Relaxed point defects in TiSi8N12 (P21/m)

Each is one defect in a periodic cell, named by the atoms that it adds and removes. Nearby atoms may have rearranged, and its site needn't be the most stable one. Unless it was free, the lattice is the bulk crystal's, which may come from another functional.

Si in place of one N atom (N95Si65Ti8, charge +3), loosely relaxed in r2SCAN:
168
Lattice="3.8541 5.8617 -6.6071 3.8541 -5.8617 -6.6071 -15.6156 0 -13.1722" pbc="T T T"
Si -6.633 0.77 -23.302
N -5.079 0.745 -22.17
N -7.621 -2.144 -22.021
N -7.645 0.762 -21.969
Ti -9.444 -2.117 -21.485
Ti -9.475 0.807 -21.382
Ti -9.486 3.699 -21.429
Si -6.268 -2.189 -20.941
Si -6.346 0.746 -20.81
N -6.259 -0.732 -19.964
N -6.278 2.232 -19.972
N -9.183 -2.138 -19.578
N -1.552 0.717 -19.559
N -9.157 3.694 -19.561
N -9.166 0.778 -19.505
Si -9.049 -3.608 -18.688
Si -9.12 -0.699 -18.599
Si -1.537 -0.748 -18.611
Si -9.101 2.253 -18.588
Si -6.089 -3.657 -18.27
Si -6.121 -0.732 -18.215
Si -6.114 2.217 -18.221
N -5.3 -2.196 -17.789
N -5.309 0.741 -17.788
N -5.291 3.676 -17.799
N -12.961 3.946 -17.682
N -10.424 -3.628 -17.584
N -7.701 -3.647 -17.618
N -0.16 -0.765 -17.57
N -10.582 -0.694 -17.648
N -7.736 -0.728 -17.575
N -2.928 -0.741 -17.573
N -12.918 0.926 -17.649
N -7.72 2.228 -17.57
N -2.92 2.188 -17.569
N -10.542 2.299 -17.64
N -10.424 5.198 -17.603
Si -11.312 -2.192 -17.134
Si -3.715 -2.208 -17.068
Si -3.717 0.725 -17.068
Si -11.274 0.823 -17.107
Si -11.316 3.781 -17.123
Si -7.929 -3.611 -15.907
Si -0.368 -0.789 -15.855
Si -7.919 5.094 -15.906
Si -7.926 -0.719 -15.849
Si -0.364 2.146 -15.849
Si -7.915 2.199 -15.846
N -11.536 -2.196 -15.439
N -8.76 -2.184 -15.382
N -3.958 -2.231 -15.356
N -8.732 0.742 -15.366
N -3.94 0.711 -15.356
N 3.672 0.697 -15.429
N -11.462 0.768 -15.411
N -8.731 3.667 -15.368
N -3.953 3.654 -15.355
N -1.157 -2.252 -15.333
N -1.145 0.68 -15.326
N 1.246 -0.808 -15.19
N -6.405 -3.687 -15.131
N -6.36 -0.744 -15.142
N -6.351 2.188 -15.14
N -6.394 5.138 -15.131
Ti -13.283 0.79 -14.891
Si 2.059 0.653 -14.755
Si -5.538 -5.137 -14.677
Si -5.544 -2.212 -14.671
Si -5.526 0.72 -14.672
Si -5.541 3.656 -14.672
Si -10.158 -2.177 -14.349
Si -2.57 -2.244 -14.317
Si -10.119 0.749 -14.331
Si -2.56 0.688 -14.312
Si -2.57 3.619 -14.311
N -2.56 -3.71 -13.376
N -2.558 -0.78 -13.371
N -10.147 -0.723 -13.403
N 5.126 -0.707 -13.448
N -10.13 2.215 -13.394
N -2.552 2.152 -13.365
N 2.238 -2.276 -12.993
N 2.18 0.633 -13.017
N -13.003 0.772 -12.989
N -5.404 -2.22 -12.947
N -5.397 0.712 -12.945
N -5.408 3.649 -12.949
Si 2.214 -0.82 -12.064
Si -12.9 -0.698 -12.066
Si 2.035 2.039 -12.054
Si -5.381 -3.684 -11.999
Si -5.379 -0.754 -11.998
Si -5.381 2.181 -12.002
Si -2.418 -3.716 -11.654
Si -9.941 -0.725 -11.669
Si -2.426 -0.792 -11.647
Ti 5.406 -0.429 -11.582
Si -2.422 2.146 -11.639
Si -2.434 5.083 -11.649
N -1.586 -5.182 -11.202
N -1.583 -2.254 -11.198
N -9.139 0.738 -11.214
N -1.612 0.665 -11.166
N -1.611 3.624 -11.18
N -3.997 -3.706 -10.958
N 0.826 -3.726 -11.046
N 0.822 -0.786 -11.019
N 3.611 -0.792 -11.027
N -11.546 -0.71 -11.006
N -6.771 -0.742 -10.963
N 0.689 2.136 -11.044
N -6.774 2.19 -10.966
N -4.005 2.158 -10.956
N -4.001 -0.788 -10.949
N 3.361 1.986 -10.913
Si 0.003 -5.181 -10.558
Si 0.01 -2.261 -10.562
Si -7.564 -2.204 -10.46
Si -7.565 0.725 -10.469
Si -0.036 0.651 -10.494
Si -0.037 3.621 -10.509
Si 3.464 -3.692 -9.323
Si 3.457 -0.731 -9.316
Si -4.215 -0.795 -9.231
Si -4.217 2.142 -9.239
Si 3.389 2.144 -9.193
N 5.131 -0.618 -8.856
N 5.123 -3.595 -8.825
N -0.151 -2.249 -8.823
N 2.711 -2.207 -8.8
N -7.809 0.715 -8.756
N -0.177 0.666 -8.763
N 5.062 2.236 -8.761
N -0.177 3.628 -8.783
N -5.011 -2.256 -8.72
N -5.003 0.675 -8.72
N 2.65 0.672 -8.671
N 2.662 3.651 -8.718
N -2.604 -3.724 -8.551
N -2.607 -0.821 -8.514
N -2.609 2.125 -8.55
Si -1.749 -2.281 -8.147
Si -1.79 0.661 -8.106
Si -1.79 3.594 -8.121
Si 1.219 -5.163 -7.852
Si 1.273 -2.173 -7.885
Si 1.209 3.653 -7.755
Si -6.423 0.687 -7.712
Si 1.196 0.701 -7.713
N 1.366 -3.655 -6.907
N -6.416 -0.776 -6.766
N 1.278 -0.81 -6.785
N 1.28 2.193 -6.818
N -1.479 -2.338 -6.359
N -1.599 0.644 -6.374
Si 2.785 -3.922 -5.696
Si -1.616 2.12 -5.453
Si -1.634 -0.811 -5.445
Ti 0.571 -2.779 -5.236
Ti 1.745 -0.61 -4.878
Ti 1.582 2.397 -4.932
N 2.703 -2.358 -4.796
N -0.218 -0.96 -4.431
N -3.035 -0.805 -4.435
N -0.241 2.091 -4.409
Si -0.401 -0.784 -2.709
N 1.305 -0.697 -2.344
N -1.179 0.693 -2.202

Si in place of one N atom (N95Si65Ti8, charge -1, atomic moments summing to 1.3 μB), loosely relaxed in r2SCAN:
168
Lattice="3.8541 5.8617 -6.6071 3.8541 -5.8617 -6.6071 -15.6156 0 -13.1722" pbc="T T T"
Si -7.429 0.729 -23.689
N -7.635 -2.215 -21.961
N -7.673 0.733 -21.985
N -4.862 0.732 -21.911
Ti -9.477 -2.197 -21.43
Ti -9.498 0.735 -21.393
Ti -9.476 3.664 -21.431
Si -6.287 -2.202 -20.909
Si -6.302 0.733 -20.924
N -6.292 -0.73 -19.972
N -6.292 2.195 -19.972
N -1.525 0.732 -19.584
N -9.181 -2.201 -19.512
N -9.188 0.731 -19.5
N -9.179 3.662 -19.512
Si -9.083 -3.653 -18.562
Si -9.14 -0.735 -18.579
Si -1.516 -0.733 -18.641
Si -9.139 2.197 -18.579
Si -9.082 5.114 -18.561
Si -6.117 -3.666 -18.244
Si -6.147 -0.733 -18.243
Si -6.146 2.197 -18.243
N -5.3 -2.193 -17.804
N -5.315 0.732 -17.793
N -5.299 3.657 -17.804
N -12.934 -2.263 -17.625
N -10.544 -0.726 -17.575
N -7.736 -0.738 -17.555
N -2.919 -0.73 -17.616
N -0.14 -0.735 -17.602
N -10.544 2.189 -17.575
N -7.736 2.199 -17.555
N -2.919 2.195 -17.616
N -12.932 3.731 -17.627
N -7.69 -3.657 -17.543
N -10.419 -3.635 -17.473
N -10.416 5.096 -17.471
N -7.689 5.118 -17.543
Si -11.313 -2.203 -17.058
Si -3.717 -2.195 -17.108
Si -11.363 0.732 -17.082
Si -3.724 0.733 -17.108
Si -11.312 3.667 -17.058
Si -0.347 -0.735 -15.883
Si -0.347 2.201 -15.883
Si -7.931 -3.663 -15.83
Si -7.938 -0.732 -15.833
Si -7.938 2.194 -15.833
Si -7.931 5.126 -15.83
N -11.488 -2.183 -15.355
N -3.928 -2.193 -15.39
N -1.151 -2.2 -15.379
N -11.541 0.732 -15.369
N -3.927 0.734 -15.39
N -1.149 0.733 -15.38
N -3.928 3.66 -15.39
N -8.708 -2.197 -15.297
N -8.735 0.732 -15.318
N -8.708 3.659 -15.296
N -6.333 -3.665 -15.152
N -6.338 -0.73 -15.16
N 1.233 -0.738 -15.19
N -6.338 2.194 -15.16
N -6.333 5.129 -15.152
Si -5.515 -5.13 -14.707
Si -5.52 -2.197 -14.708
Ti -13.371 0.734 -14.738
Si -5.518 0.732 -14.708
Si 2.053 0.733 -14.743
Si -5.52 3.661 -14.708
Si -2.549 -2.196 -14.35
Si -2.548 0.734 -14.35
Si -2.549 3.663 -14.35
Si -10.141 -2.195 -14.302
Si -10.171 0.732 -14.318
N 4.968 -0.752 -13.507
N -2.544 -3.661 -13.409
N -10.135 -0.728 -13.362
N -2.539 -0.73 -13.405
N -10.135 2.193 -13.362
N -2.539 2.198 -13.405
N -5.381 -2.198 -12.976
N 2.209 -2.202 -13.007
N -5.38 0.732 -12.976
N 2.194 0.733 -13.019
N -5.381 3.661 -12.977
N -12.959 0.73 -12.861
Si 2.231 -0.73 -12.063
Si 2.229 2.195 -12.063
Si -5.37 -3.665 -12.033
Si -5.366 -0.734 -12.03
Si -5.365 2.197 -12.03
Si -2.402 -3.662 -11.678
Si -2.396 -0.731 -11.672
Si -2.395 2.197 -11.672
Si -2.402 5.128 -11.678
Si -9.971 -0.732 -11.637
Ti 5.424 -0.612 -11.607
Ti 5.42 2.083 -11.61
N -1.586 -5.128 -11.243
N -1.584 -2.2 -11.232
N -9.142 0.732 -11.191
N -1.58 0.733 -11.216
N -1.584 3.666 -11.231
N 0.802 -3.662 -11.055
N 0.797 -0.731 -11.059
N 0.795 2.198 -11.059
N -3.994 -3.663 -10.994
N -6.767 -0.735 -11.004
N -3.989 -0.733 -10.991
N 3.561 -0.724 -10.998
N -6.767 2.2 -11.004
N -3.989 2.196 -10.991
N 3.558 2.187 -10.997
Si 0.005 -5.128 -10.555
Si -7.57 -2.201 -10.5
Si 0.01 -2.194 -10.546
Si -7.562 0.733 -10.496
Si 0.018 0.734 -10.529
Si 0.01 3.662 -10.546
Si 3.401 -3.657 -9.283
Si -4.195 -0.731 -9.271
Si 3.406 -0.729 -9.305
Si -4.195 2.196 -9.271
Si 3.405 2.196 -9.305
N -0.231 -5.127 -8.85
N -5.005 -2.195 -8.772
N -0.206 -2.172 -8.835
N 2.626 -2.192 -8.754
N 5.069 -0.723 -8.759
N -7.778 0.734 -8.781
N -5.003 0.733 -8.769
N -0.18 0.735 -8.805
N 5.068 2.192 -8.76
N -0.206 3.642 -8.834
N 2.625 3.66 -8.754
N 2.6 -5.128 -8.748
N 5.057 -3.661 -8.733
N 2.637 0.734 -8.749
N -2.62 -3.656 -8.583
N -2.613 -0.726 -8.576
N -2.613 2.193 -8.576
Si -1.783 -2.194 -8.128
Si -1.772 0.733 -8.121
Si -1.783 3.66 -8.128
Si 1.125 -5.128 -7.787
Si 1.178 -2.183 -7.79
Si 1.213 0.734 -7.76
Si 1.177 3.653 -7.789
Si -6.401 0.734 -7.741
N 1.112 -3.64 -6.902
N -6.399 -0.733 -6.801
N 1.248 -0.734 -6.847
N 1.248 2.203 -6.847
N -1.645 -2.194 -6.4
N -1.626 0.732 -6.392
Si 3.389 -5.124 -6.064
Si -1.614 -0.735 -5.444
Si -1.613 2.2 -5.444
Ti 1.582 -0.795 -4.949
Ti 1.584 2.264 -4.948
N 2.625 0.734 -4.509
N -3.052 -0.732 -4.448
N -0.273 -0.734 -4.371
N -0.272 2.198 -4.372
Si -0.453 -0.738 -2.675
N 1.202 -0.733 -2.123

Si in place of one N atom (N95Si65Ti8, charge +2, atomic moments summing to 0.9 μB), loosely relaxed in r2SCAN:
168
Lattice="3.8541 5.8617 -6.6071 3.8541 -5.8617 -6.6071 -15.6156 0 -13.1722" pbc="T T T"
Si -6.636 0.762 -23.313
N -5.07 0.74 -22.174
N -7.607 -2.153 -22.02
N -7.636 0.754 -21.972
Ti -9.444 -2.122 -21.502
Ti -9.477 0.8 -21.386
Ti -9.489 3.693 -21.441
Si -6.263 -2.194 -20.944
Si -6.346 0.741 -20.817
N -6.244 -0.736 -19.966
N -6.265 2.227 -19.976
N -9.169 -2.144 -19.587
N -1.551 0.716 -19.563
N -9.141 3.688 -19.568
N -9.15 0.769 -19.507
Si -9.048 -3.617 -18.702
Si -9.123 -0.709 -18.606
Si -1.534 -0.749 -18.613
Si -9.096 2.247 -18.597
Si -6.086 -3.66 -18.273
Si -6.122 -0.735 -18.22
Si -6.11 2.213 -18.228
N -5.297 -2.198 -17.788
N -5.305 0.737 -17.789
N -5.285 3.672 -17.8
N -10.581 -0.704 -17.654
N -12.949 3.933 -17.663
N -7.694 -3.652 -17.626
N -10.397 -3.634 -17.578
N -0.16 -0.765 -17.572
N -7.733 -0.734 -17.578
N -2.925 -0.743 -17.575
N -12.914 0.95 -17.602
N -7.71 2.225 -17.575
N -2.918 2.186 -17.572
N -10.521 2.29 -17.635
N -10.409 5.185 -17.604
Si -11.321 -2.211 -17.146
Si -3.714 -2.209 -17.07
Si -3.717 0.724 -17.071
Si -11.275 0.818 -17.107
Si -11.311 3.768 -17.124
Si -7.931 -3.617 -15.917
Si -0.363 -0.785 -15.855
Si -7.924 -0.724 -15.855
Si -7.911 2.196 -15.854
Si -7.919 5.093 -15.914
Si -0.359 2.15 -15.85
N -11.528 -2.202 -15.442
N -8.748 -2.188 -15.379
N -3.954 -2.231 -15.358
N -8.716 0.739 -15.362
N -3.937 0.711 -15.358
N 3.661 0.7 -15.424
N -11.441 0.76 -15.408
N -8.718 3.665 -15.367
N -3.95 3.655 -15.357
N -1.159 -2.249 -15.338
N -1.146 0.684 -15.331
N 1.242 -0.8 -15.184
N -6.402 -3.689 -15.137
N -6.354 -0.747 -15.147
N -6.344 2.188 -15.145
N -6.39 5.137 -15.136
Ti -13.279 0.786 -14.918
Si -5.538 -5.138 -14.683
Si -5.544 -2.214 -14.678
Si -5.525 0.719 -14.678
Si 2.058 0.662 -14.739
Si -5.54 3.656 -14.677
Si -10.157 -2.181 -14.357
Si -2.568 -2.242 -14.319
Si -10.109 0.745 -14.332
Si -2.557 0.69 -14.314
Si -2.567 3.621 -14.312
N 5.11 -0.718 -13.458
N -2.561 -3.707 -13.378
N -2.558 -0.777 -13.373
N -10.128 -0.728 -13.404
N -10.108 2.211 -13.394
N -2.552 2.154 -13.368
N 2.224 -2.269 -12.988
N -5.403 -2.221 -12.951
N 2.174 0.646 -13.006
N -12.988 0.764 -13.003
N -5.406 3.649 -12.952
N -5.397 0.712 -12.95
Si 2.218 -0.81 -12.053
Si -12.896 -0.702 -12.077
Si -5.38 -3.684 -12.002
Si -5.377 -0.754 -12.002
Si 2.071 2.052 -12.025
Si -5.38 2.18 -12.006
Si -2.417 -3.712 -11.653
Si -9.937 -0.729 -11.673
Si -2.422 -0.788 -11.646
Ti 5.41 -0.445 -11.587
Si -2.419 2.147 -11.638
Si -2.43 5.085 -11.648
N -1.593 -5.177 -11.203
N -1.586 -2.251 -11.2
N -9.134 0.734 -11.214
N -1.612 0.669 -11.167
N -1.614 3.624 -11.182
N -4 -3.704 -10.961
N 0.815 -3.722 -11.044
N -4.002 -0.785 -10.954
N 0.81 -0.784 -11.023
N 3.597 -0.777 -11.018
N -11.538 -0.714 -11.012
N -6.768 -0.743 -10.965
N 0.692 2.138 -11.043
N -6.772 2.19 -10.968
N -4.007 2.158 -10.96
N 3.397 2.046 -10.918
Si 0.008 -2.257 -10.553
Si -0.004 -5.175 -10.547
Si -7.562 -2.206 -10.462
Si -7.563 0.723 -10.471
Si -0.03 0.657 -10.489
Si -0.036 3.618 -10.506
Si 3.455 -3.691 -9.314
Si 3.447 -0.725 -9.317
Si -4.211 -0.791 -9.234
Si -4.215 2.146 -9.242
Si 3.384 2.149 -9.212
N 5.109 -3.599 -8.794
N -0.157 -2.249 -8.819
N 2.704 -2.202 -8.804
N 5.123 -0.624 -8.844
N -7.806 0.715 -8.758
N -0.184 0.666 -8.761
N -0.187 3.626 -8.783
N -5.012 -2.252 -8.725
N -5.005 0.678 -8.726
N 2.637 0.675 -8.678
N 5.046 2.227 -8.707
N 2.651 3.651 -8.715
N -2.608 -3.718 -8.552
N -2.613 2.132 -8.555
N -2.611 -0.813 -8.522
Si -1.751 -2.272 -8.136
Si -1.79 0.668 -8.103
Si -1.791 3.6 -8.112
Si 1.277 -2.179 -7.88
Si 1.213 -5.165 -7.841
Si 1.204 3.646 -7.753
Si -6.42 0.689 -7.713
Si 1.193 0.68 -7.698
N 1.368 -3.665 -6.913
N -6.416 -0.774 -6.768
N 1.25 -0.826 -6.774
N 1.267 2.184 -6.822
N -1.514 -2.316 -6.357
N -1.628 0.659 -6.374
Si 2.775 -3.957 -5.689
Si -1.657 -0.791 -5.438
Si -1.614 2.129 -5.442
Ti 0.561 -2.652 -5.318
Ti 1.586 2.381 -4.939
N 2.705 -2.412 -4.757
Ti 1.723 -0.635 -4.784
N -0.267 -0.909 -4.413
N -3.062 -0.799 -4.436
N -0.248 2.102 -4.398
Si -0.427 -0.778 -2.702
N 1.288 -0.701 -2.341
N -1.195 0.697 -2.198

Si in place of one N atom (N95Si65Ti8, charge -2, atomic moments summing to 0.5 μB), loosely relaxed in r2SCAN:
168
Lattice="3.8541 5.8617 -6.6071 3.8541 -5.8617 -6.6071 -15.6156 0 -13.1722" pbc="T T T"
Si -7.443 0.727 -23.724
N -7.565 -2.217 -21.969
N -7.652 0.733 -22.009
N -4.841 0.732 -21.933
Ti -9.441 -2.197 -21.537
Ti -9.498 0.737 -21.43
Si -6.247 -2.202 -20.914
Si -6.287 0.733 -20.949
N -6.251 -0.725 -19.984
N -6.246 2.189 -19.982
N -9.152 -2.206 -19.564
N -1.515 0.731 -19.593
N -9.149 3.666 -19.569
N -9.163 0.729 -19.531
Si -1.51 -0.734 -18.65
Si -9.069 -3.644 -18.596
Si -9.135 -0.744 -18.627
Si -9.133 2.207 -18.631
Si -9.066 5.101 -18.6
Si -6.105 -3.668 -18.26
Si -6.138 -0.732 -18.259
Si -6.137 2.194 -18.257
N -5.286 -2.193 -17.815
N -5.307 0.731 -17.79
N -5.286 3.656 -17.813
N -7.674 -3.65 -17.562
N -10.54 -0.729 -17.613
N -7.728 -0.741 -17.583
N -2.909 -0.73 -17.623
N -0.136 -0.736 -17.608
N -10.538 2.188 -17.614
N -7.728 2.201 -17.583
N -2.908 2.194 -17.623
N -7.673 5.111 -17.563
N -10.408 -3.639 -17.508
N -12.942 -2.276 -17.468
N -12.935 3.742 -17.507
N -10.402 5.096 -17.507
Si -11.28 -2.207 -17.051
Si -3.71 -2.195 -17.117
Si -11.369 0.73 -17.111
Si -3.717 0.732 -17.116
Si -11.28 3.667 -17.061
Si -7.916 -3.664 -15.855
Si -7.929 -0.729 -15.863
Si -0.343 -0.735 -15.889
Si -7.931 2.193 -15.864
Si -0.343 2.201 -15.889
Si -7.918 5.127 -15.856
N -11.409 -2.18 -15.355
N -3.92 -2.192 -15.398
N -1.149 -2.201 -15.388
N -11.554 0.731 -15.389
N -3.916 0.734 -15.396
N -1.147 0.733 -15.389
N -3.92 3.658 -15.398
N -8.671 -2.197 -15.308
N -8.73 0.732 -15.348
N -8.674 3.66 -15.309
N -6.316 -3.667 -15.166
N -6.327 -0.727 -15.178
N 1.23 -0.738 -15.189
N -6.328 2.192 -15.178
N -6.317 5.131 -15.166
Ti -13.295 -2.192 -14.948
Si -5.505 -5.13 -14.72
Si -5.517 -2.196 -14.721
Ti -13.406 0.733 -14.717
Si -5.512 0.733 -14.723
Si 2.052 0.734 -14.734
Si -5.517 3.66 -14.722
Si -2.544 -2.196 -14.356
Si -2.541 0.734 -14.355
Si -2.544 3.663 -14.356
Si -10.095 -2.195 -14.301
Si -10.174 0.732 -14.346
N 4.953 -0.747 -13.498
N -2.535 -3.66 -13.413
N -10.092 -0.721 -13.373
N -2.53 -0.73 -13.409
N -10.097 2.187 -13.376
N -2.529 2.197 -13.409
N -5.374 -2.197 -12.987
N 2.194 -2.202 -13.006
N -5.373 0.732 -12.987
N 2.185 0.733 -13.012
N -5.374 3.66 -12.987
N -12.901 0.73 -12.868
Si 2.244 -0.732 -12.054
Si 2.24 2.198 -12.053
Si -5.363 -3.665 -12.043
Si -5.359 -0.733 -12.041
Si -5.358 2.197 -12.04
Si -2.395 -3.661 -11.681
Si -9.958 -0.73 -11.651
Si -2.386 -0.73 -11.674
Si -2.386 2.196 -11.673
Si -2.395 5.127 -11.68
Ti 5.455 -0.572 -11.579
Ti 5.444 2.058 -11.583
N -1.587 -5.128 -11.244
N -1.581 -2.199 -11.232
N -9.13 0.732 -11.19
N -1.574 0.733 -11.214
N -1.582 3.665 -11.23
N 0.792 -3.663 -11.055
N 0.799 -0.731 -11.053
N 0.796 2.198 -11.053
N -3.989 -3.662 -11.001
N -6.756 -0.736 -11.01
N -3.983 -0.732 -10.999
N 3.568 -0.733 -10.993
N -6.755 2.2 -11.01
N -3.983 2.195 -10.999
N 3.561 2.199 -10.99
Si 0.004 -5.128 -10.544
Si -7.563 -2.202 -10.509
Si 0.015 -2.193 -10.537
Si -7.553 0.733 -10.502
Si 0.028 0.733 -10.516
Si 0.014 3.661 -10.535
Si 3.389 -3.656 -9.283
Si -4.19 -0.731 -9.278
Si 3.401 -0.729 -9.301
Si -4.19 2.196 -9.278
Si 3.397 2.197 -9.298
N -0.24 -5.128 -8.845
N 2.579 -5.126 -8.756
N 5.054 -3.657 -8.772
N -5.003 -2.195 -8.781
N -0.211 -2.171 -8.83
N 2.611 -2.193 -8.753
N -7.764 0.733 -8.787
N -4.999 0.733 -8.778
N -0.181 0.735 -8.794
N 2.622 0.733 -8.751
N -0.212 3.641 -8.828
N 2.606 3.661 -8.753
N 5.049 -0.724 -8.732
N 5.042 2.195 -8.723
N -2.624 -3.657 -8.583
N -2.614 -0.727 -8.58
N -2.614 2.194 -8.58
Si -1.784 -2.194 -8.124
Si -1.771 0.734 -8.119
Si -1.785 3.661 -8.123
Si 1.119 -5.127 -7.771
Si 1.174 -2.189 -7.773
Si 1.172 3.659 -7.769
Si -6.393 0.733 -7.745
Si 1.217 0.733 -7.737
N 1.095 -3.644 -6.895
N -6.389 -0.734 -6.806
N 1.243 -0.74 -6.832
N 1.243 2.207 -6.834
N -1.661 -2.194 -6.399
N -1.645 0.733 -6.393
Si 3.443 -5.11 -6.175
Si -1.623 -0.734 -5.442
Si -1.62 2.2 -5.442
Ti 1.569 -0.828 -4.916
Ti 1.577 2.289 -4.92
N 2.622 0.731 -4.545
N -3.063 -0.732 -4.448
N -0.296 -0.73 -4.369
N -0.293 2.197 -4.37
Si -0.47 -0.738 -2.674
N 1.191 -0.734 -2.156
